Relaxed point defects in CrV3C4 (Pm-3m)

Each is one defect in a periodic cell, named by the atoms that it adds and removes. Nearby atoms may have rearranged, and its site needn't be the most stable one. Unless it was free, the lattice is the bulk crystal's, which may come from another functional.

One interstitial H atom (C8Cr2HV6, net moment 3.5 μB), relaxed in r2SCAN with the lattice free:
17
Lattice="-4.1726 -4.1726 -0.0221 -0.0257 4.1761 -4.1583 4.1761 -0.0257 -4.1583" pbc="T T T"
V 2.066 2.061 -8.314
H 0.64 0.636 -6.823
C -0.04 -0.045 -6.231
C 2.095 2.09 -6.227
V -2.054 -2.059 -4.18
C 0.011 -2.092 -4.167
C -2.087 0.007 -4.167
Cr 0.004 0 -4.193
C 2.096 -0.008 -4.156
C -0.004 2.092 -4.156
C -2.071 -2.075 -2.08
C 0.024 0.02 -2.093
V 2.052 0.014 -2.092
V 0.018 2.048 -2.092
V -0.016 -1.953 -2.03
V -1.949 -0.021 -2.03
Cr -0.017 -0.022 -0.051
